Relaxed structures: amorphous SiO2/HfO2 with an oxide layer of 75% Mo and 25% Ga

Each slab has the added oxide between SiO2 below and HfO2 above. Learned potentials melted, quenched and relaxed it. DFT then relaxed only its middle, for up to 12 steps.

A slab (Ga2Hf24Mo6O117Si24), relaxed in r2SCAN:
173
Lattice="10.5 0 0 0 10.5 0 0 0 30" pbc="T T F"
O 8.124 0.929 5.134
O 9.106 3.44 5.334
O 7.974 6.078 5.278
O 5.513 0.102 5.447
O 0.269 1.223 5.406
O 7.489 8.835 5.351
Si 9.298 1.867 5.772
Si 7.098 10.354 5.795
O 2.879 0.58 5.946
O 4.642 2.486 6.039
Si 7.268 7.373 6.031
Si 8.251 4.642 6.056
O 5.643 7.14 6.071
O 1.047 9.253 6.21
Si 1.318 0.357 6.326
Si 4.408 0.924 6.33
O 6.774 4.021 6.256
O 4.247 4.987 6.293
O 2.831 7.26 6.39
Si 5.257 3.793 6.725
Si 4.265 6.544 6.713
Si 1.547 7.996 7.117
O 7.22 0.104 7.407
O 9.171 1.807 7.392
O 9.016 5.047 7.446
O 0.276 7.023 7.399
O 8.074 7.434 7.465
O 4.71 0.629 7.92
O 1.049 0.831 7.863
Si 9.333 6.546 8.019
O 5.75 8.758 8.224
O 5.366 3.629 8.338
O 4.401 6.579 8.335
Si 10.263 1.562 8.544
O 2.059 8.61 8.524
Si 6.03 10.327 8.461
O 2.837 3.448 8.897
O 0.223 3.068 8.965
Si 5.541 7.399 9.202
Si 4.343 3.314 9.538
O 6.537 6.133 9.598
O 9.305 6.803 9.587
O 9.643 0.796 9.776
Si 1.484 3.576 9.808
O 6.091 0.154 10.061
Si 2.343 8.879 10.072
O 1.284 5.135 10.232
O 3.642 9.794 10.199
O 4.28 1.906 10.275
O 4.939 4.301 10.685
O 1.147 9.738 10.675
Si 4.62 0.437 10.786
O 5.422 7.968 10.752
Si 6.357 5.076 10.86
O 2.459 7.449 10.863
O 7.769 4.302 11.013
Si 9.191 7.582 10.99
O 9.152 9.178 10.955
Si 10.209 10.364 10.959
O 1.571 2.602 11.097
Si 1.422 6.303 11.34
O 0.032 7.057 11.706
O 7.862 7.284 11.804
Si 6.274 7.524 12.086
O 10.391 0.76 12.27
O 5.957 5.898 12.309
O 4.402 0.47 12.388
Si 0.852 2.067 12.457
Ga 8.71 3.96 12.539
O 1.711 5.57 12.766
O 10.309 3.207 12.938
O 2.11 1.629 13.382
O 6.018 8.441 13.353
O 7.122 3.727 13.473
O 9.342 5.48 13.569
Si 3.392 0.655 13.657
O 2.749 9.646 14.019
O 8.325 9.645 14.003
Mo 0.469 5.777 14.204
O 0.976 7.522 14.293
Mo 6.451 5.039 14.533
O 4.818 4.834 14.813
O 6.986 6.708 14.837
Mo 7.247 8.764 14.939
O 4.174 1.066 14.971
O 7.731 1.717 15.01
O 1.229 4.63 15.243
Mo 1.946 8.772 15.445
O 0.592 9.595 15.943
O 6.127 9.805 15.853
O 7.3 4.259 16.065
O 10.031 6.227 16.12
O 8.35 8.322 16.301
Mo 7.756 2.51 16.481
O 2.257 7.145 16.464
Hf 4.622 0.476 16.842
O 3.179 9.403 16.764
O 9.379 2.275 17.135
Hf 1.04 5.377 17.241
O 6.369 1.817 17.463
Ga 9.318 7.334 17.544
O 3.633 1.943 17.604
O 1.225 3.397 17.898
O 0.555 7.36 18.369
Hf 2.594 7.901 18.412
O 2.488 5.574 18.593
O 7.903 6.714 18.563
O 5.045 9.907 18.635
O 10.161 5.137 18.728
O 4.536 7.311 18.719
O 7.992 9.345 18.804
O 8.036 3.671 18.89
O 4.759 4.393 18.901
O 1.473 9.79 18.889
Hf 10.042 3.045 19.026
Hf 2.989 3.249 18.975
Hf 6.413 8.119 19.128
Hf 6.177 3.004 19.423
O 9.755 1.185 19.801
O 1.587 1.863 20.01
O 4.349 2.104 20.074
O 6.725 1.27 20.278
Hf 8.207 5.503 20.27
Hf 4.312 5.867 20.277
Hf 8.267 10.459 20.342
Mo 1.119 0.15 20.366
Hf 4.833 0.252 20.429
Hf 0.885 5.908 20.424
O 2.583 7.171 20.433
O 6.306 6.614 20.473
O 2.829 4.391 20.82
O 9.699 6.739 20.817
O 9.973 4.078 20.859
O 6.562 4.156 20.937
O 6.377 9.302 20.867
O 10.139 9.559 20.889
O 2.884 9.993 20.875
O 1.171 0.159 22.518
O 4.671 0.166 22.514
O 8.171 0.166 22.516
O 1.175 5.409 22.521
O 4.671 5.417 22.519
O 8.17 5.418 22.522
O 1.173 2.883 22.712
O 4.672 2.891 22.715
O 8.175 2.892 22.709
O 1.171 8.133 22.703
O 4.672 8.139 22.716
O 8.171 8.14 22.715
Hf 2.921 4.004 23.004
Hf 6.423 4.008 23
Hf 9.925 4.006 23.003
Hf 2.92 9.253 22.996
Hf 6.421 9.256 23.002
Hf 9.922 9.255 22.997
Hf 1.171 1.415 24.103
Hf 4.67 1.418 24.1
Hf 8.172 1.422 24.099
Hf 1.172 6.67 24.101
Hf 4.671 6.668 24.105
Hf 8.171 6.671 24.106
O 2.92 0.123 24.468
O 6.418 0.128 24.471
O 9.92 0.125 24.47
O 2.919 2.565 24.532
O 6.424 2.568 24.524
O 9.922 2.567 24.529
O 2.924 5.376 24.476
O 6.42 5.377 24.474
O 9.922 5.377 24.474
O 2.916 7.818 24.527
O 6.422 7.819 24.533
O 9.925 7.82 24.526

A slab (Ga2Hf24Mo6O117Si24), relaxed in r2SCAN:
173
Lattice="10.5 0 0 0 10.5 0 0 0 30" pbc="T T F"
O 4.651 5.591 5.143
O 7.371 4.934 5.171
O 1.428 1.684 5.418
O 9.384 2.866 5.412
O 2.756 3.813 5.379
O 6.246 7.569 5.357
O 9.777 0.232 5.682
Si 6.162 5.963 5.66
O 4.251 1.66 5.845
Si 10.389 1.69 5.986
O 6.855 2.518 6.022
Si 8.045 3.649 5.999
Si 3.29 5.213 5.961
O 2.093 6.323 5.973
O 6.211 10.37 5.983
Si 2.782 2.344 6.067
O 8.3 8.687 6.131
O 0.492 8.458 6.321
Si 6.706 8.83 6.303
Si 5.757 1.38 6.458
Si 9.676 9.382 6.566
Si 1.117 7.121 7.012
O 6.214 5.723 7.265
O 8.59 4.231 7.439
O 3.717 4.89 7.491
O 10.267 6.33 7.498
O 10.495 1.789 7.618
O 2.528 2.356 7.685
O 6.161 8.542 7.8
O 5.701 1.542 8.07
O 9.468 9.701 8.137
O 0.676 4.146 8.303
Si 9.78 4.975 8.264
Si 5.046 5.304 8.297
O 2.06 7.514 8.283
Si 1.121 2.605 8.459
O 3.833 9.231 8.618
O 1.335 10.149 8.908
Si 5.13 8.303 8.992
Si 2.351 8.887 9.089
O 5.356 3.963 9.199
O 4.829 6.7 9.159
Si 5.87 2.422 9.406
Si 10.266 10.245 9.439
O 7.429 2.509 9.826
O 9.315 5.213 9.8
O 9.601 1.106 10.008
O 1.45 2.324 10.04
O 5.618 9.016 10.341
O 5.173 1.381 10.489
O 2.259 8.446 10.652
Si 8.247 1.514 10.824
O 10.29 9.346 10.796
O 1.11 4.679 11.038
Si 5.807 10.458 11.049
O 7.408 0.144 11.052
Si 10.18 5.409 11.16
O 0.089 6.933 11.318
Si 1.544 3.175 11.434
Si 0.846 8.307 11.417
O 6.457 5.501 11.561
O 3.063 3.138 12.036
O 8.379 2.195 12.254
O 9.314 4.983 12.499
O 5.146 10.24 12.501
O 0.643 2.765 12.679
O 1.318 8.54 12.983
Mo 5.94 5.874 13.118
O 5.369 7.454 13.05
Ga 9.482 3.19 13.218
O 0.348 0.502 13.39
O 9.113 7.901 13.371
Si 3.785 3.268 13.462
O 4.584 4.648 13.6
O 4.776 2.028 13.733
Si 4.722 0.408 13.87
Mo 1.362 9.929 14.145
O 7.433 5.686 14.239
Mo 9.225 6.431 14.18
O 3.149 10.498 14.201
O 0.372 5.959 14.277
O 2.75 3.227 14.787
O 9.077 3.154 15.026
O 5.689 10.487 15.078
O 0.46 9.431 15.575
O 4.791 6.614 15.728
O 9.189 6.954 16.036
O 1.419 1.135 16.063
O 8.614 0.703 16.209
Mo 2.719 2.319 16.388
Si 8.779 2.354 16.363
O 1.738 7.143 16.501
O 4.163 1.448 16.708
Hf 6.52 0.406 16.777
O 0.311 4.896 17.026
O 7.28 2.581 17.108
O 3.987 4.134 17.131
Mo 4.98 5.721 17.143
Mo 0.22 6.704 17.063
Hf 10.403 0.077 17.271
O 6.723 5.347 17.399
O 7.01 9.166 17.369
O 9.88 2.401 17.579
O 10.321 8.632 17.773
O 2.028 2.767 18
O 4.442 6.613 18.569
O 1.285 0.125 18.818
O 5.859 0.49 18.791
Hf 7.165 3.794 18.77
Hf 0.323 3.964 18.874
O 9.013 0.061 19.042
Ga 3.584 3.801 19.041
O 0.181 6.45 18.992
O 8.889 4.606 19.165
O 2.121 4.829 19.288
Hf 7.181 9.203 19.343
O 5.348 4.294 19.462
O 8.653 7.959 19.791
O 2.108 8.127 19.841
Hf 0.243 8.786 19.767
O 3.629 2.282 20.104
O 0.24 2.328 20.239
O 7.324 2.387 20.23
O 5.885 8.037 20.203
Hf 1.942 1.015 20.473
Hf 5.327 1.119 20.587
Hf 8.991 1.268 20.622
Hf 5.4 6.203 20.56
Hf 9.11 6.21 20.631
Hf 1.809 6.379 20.643
O 7.204 5.388 21.025
O 3.703 0 21.071
O 0.199 4.944 21.074
O 0.201 10.387 21.144
O 7.173 10.453 21.08
O 3.644 5.504 21.176
O 0.121 7.494 21.302
O 5.427 1.083 22.744
O 8.936 1.086 22.742
O 1.933 6.333 22.747
O 5.43 6.334 22.747
O 8.933 6.337 22.744
O 1.932 1.085 22.75
O 1.931 3.811 22.94
O 5.428 3.813 22.936
O 8.929 3.814 22.937
O 1.933 9.06 22.938
O 5.429 9.062 22.942
O 8.932 9.066 22.938
Hf 0.179 4.931 23.23
Hf 3.679 4.932 23.232
Hf 7.179 4.931 23.23
Hf 0.183 10.182 23.231
Hf 3.68 10.181 23.236
Hf 7.18 10.18 23.229
Hf 1.93 2.347 24.332
Hf 5.428 2.346 24.325
Hf 8.93 2.345 24.325
Hf 1.931 7.596 24.33
Hf 5.43 7.595 24.331
Hf 8.931 7.598 24.326
O 0.18 1.057 24.702
O 3.681 1.058 24.704
O 7.181 1.056 24.695
O 0.181 6.308 24.698
O 3.68 6.306 24.702
O 7.182 6.307 24.698
O 0.178 3.498 24.756
O 3.68 3.499 24.758
O 7.177 3.496 24.751
O 0.181 8.749 24.756
O 3.679 8.748 24.762
O 7.181 8.747 24.755

A slab (Ga2Hf24Mo6O117Si24), relaxed in r2SCAN:
173
Lattice="10.5 0 0 0 10.5 0 0 0 31" pbc="T T F"
O 0.847 8.879 5.472
O 0.932 1.259 5.688
O 0.265 6.257 5.799
O 2.784 7.264 5.814
Si 1.23 7.497 6.242
Si 0.783 10.255 6.323
O 1.045 3.868 6.393
O 5.348 8.243 6.424
O 8.918 4.305 6.461
O 4.71 5.647 6.552
Si 10.377 4.962 6.706
Si 4.135 7.156 6.671
Si 1.398 2.364 6.817
O 9.794 10.191 6.919
O 8.168 1.87 7.042
O 2.973 2.084 7.118
O 4.761 0.127 7.208
O 6.418 3.913 7.239
O 2.071 10.156 7.341
Si 7.937 3.423 7.416
O 7.31 9.97 7.424
Si 5.804 9.42 7.492
Si 8.584 0.428 7.666
Si 3.33 0.616 7.748
Si 5.347 4.935 7.868
O 1.03 7.616 7.872
O 0.608 2.029 8.198
O 3.703 7.353 8.23
O 10.328 5.417 8.268
O 4.253 4.157 8.777
O 5.888 6.121 8.89
O 8.192 3.64 8.989
Si 0.256 6.779 9.037
O 5.713 8.797 8.996
O 9.165 0.664 9.188
Si 4.938 7.411 9.286
O 3.46 0.611 9.355
Si 10.467 1.578 9.624
O 9.604 7.326 10.046
O 1.512 6.547 10.074
Si 3.958 3.829 10.356
O 1.079 0.767 10.498
O 10.111 2.916 10.484
Si 8.661 3.657 10.509
Si 2.676 1.027 10.683
O 4.163 7.392 10.681
O 2.951 2.621 10.752
O 5.43 3.513 10.897
O 8.472 5.196 10.937
Si 2.8 6.568 11.027
O 3.295 5.051 11.172
Si 8.736 6.749 11.329
O 7.798 2.712 11.485
O 7.534 7.842 11.543
O 5.796 1.034 11.749
O 3.316 0.146 11.897
Si 6.254 2.579 11.904
O 2.384 7.285 12.426
Si 4.809 0.067 12.591
O 5.434 9.059 12.665
O 9.293 6.525 12.863
Si 6.907 8.387 12.987
O 6.003 3.135 13.391
O 0.661 9.213 13.741
O 7.746 9.5 13.794
O 6.916 6.996 13.88
Mo 1.925 8.121 13.99
O 4.656 0.693 14.082
Si 8.297 6.135 14.139
O 7.977 4.54 14.303
Si 7.073 3.215 14.607
O 7.873 1.829 14.712
O 3.26 9.007 14.826
O 1.383 6.763 14.945
Ga 7.654 0.106 15.217
O 9.073 6.584 15.466
O 0.404 4.427 15.552
Hf 4.176 0.05 15.841
O 0.283 1.623 15.881
O 6.181 3.416 15.957
O 6.138 10.27 16.334
O 9.116 10.272 16.436
O 4.36 7.229 16.52
O 0.801 8.637 16.483
O 2.252 0.416 16.599
Mo 0.063 3.197 16.694
Hf 0.1 6.481 16.655
Mo 0.364 10.288 16.81
O 8.798 3.111 16.972
O 4.256 1.903 17.073
Si 5.302 3.142 17.25
O 2.026 5.971 17.412
O 4.337 4.437 17.474
Mo 3.746 6.143 17.649
O 7.434 5.665 17.907
O 6.559 8.143 17.881
O 1.553 2.877 17.96
O 4.17 9.986 18.016
O 10.35 4.727 18.122
O 9.672 7.411 18.08
Mo 5.956 9.71 18.414
O 0.654 0.132 18.521
Hf 2.646 1.213 18.497
O 6.248 3.159 18.6
Hf 8.134 4.089 18.677
O 6.753 0.793 18.785
Hf 8.061 7.241 19.03
O 1.429 7.946 19.104
O 3.984 6.681 19.341
O 9.636 2.649 19.535
O 8.283 9.261 19.476
O 4.154 1.937 19.765
Hf 0.777 3.825 19.816
O 8.852 5.51 20.085
O 5.535 9.378 20.116
O 1.675 2.008 20.336
Hf 6.155 1.86 20.4
O 6.067 5.708 20.635
O 2.58 4.391 20.716
Mo 1.508 8.337 20.728
O 2.656 9.792 20.782
O 7.48 3.363 20.939
Hf 4.155 5.822 21.209
O 7.565 0.756 21.359
Hf 9.171 2.166 21.405
O 7.824 7.549 21.44
Hf 8.595 9.453 21.355
Hf 3.259 2.542 21.451
O 2.33 7.017 21.506
O 10.36 8.22 21.515
Ga 4.328 9.41 21.55
Hf 7.685 5.596 21.647
O 10.352 3.828 21.805
O 10.092 0.443 21.88
O 4.833 0.753 21.889
O 4.796 3.87 21.892
O 4.807 7.645 21.972
O 3.684 2.298 23.52
O 8.931 2.296 23.516
O 3.679 5.79 23.522
O 8.928 5.79 23.523
O 3.682 9.289 23.523
O 8.93 9.287 23.522
O 0.956 2.292 23.716
O 6.208 2.291 23.712
O 0.954 5.791 23.725
O 6.205 5.79 23.719
O 0.956 9.289 23.719
O 6.206 9.29 23.716
Hf 5.094 0.541 24.006
Hf 10.344 0.541 24.003
Hf 5.09 4.04 24.005
Hf 10.341 4.041 24.009
Hf 5.091 7.538 24.006
Hf 10.341 7.54 24.012
Hf 2.429 2.292 25.104
Hf 7.678 2.292 25.1
Hf 2.427 5.789 25.108
Hf 7.676 5.789 25.107
Hf 2.427 9.289 25.107
Hf 7.676 9.289 25.105
O 1.281 0.542 25.53
O 3.722 0.543 25.475
O 6.531 0.542 25.53
O 8.97 0.543 25.47
O 1.279 4.039 25.536
O 3.719 4.04 25.478
O 6.529 4.039 25.53
O 8.97 4.04 25.48
O 1.278 7.543 25.54
O 3.719 7.54 25.477
O 6.528 7.541 25.532
O 8.969 7.54 25.482
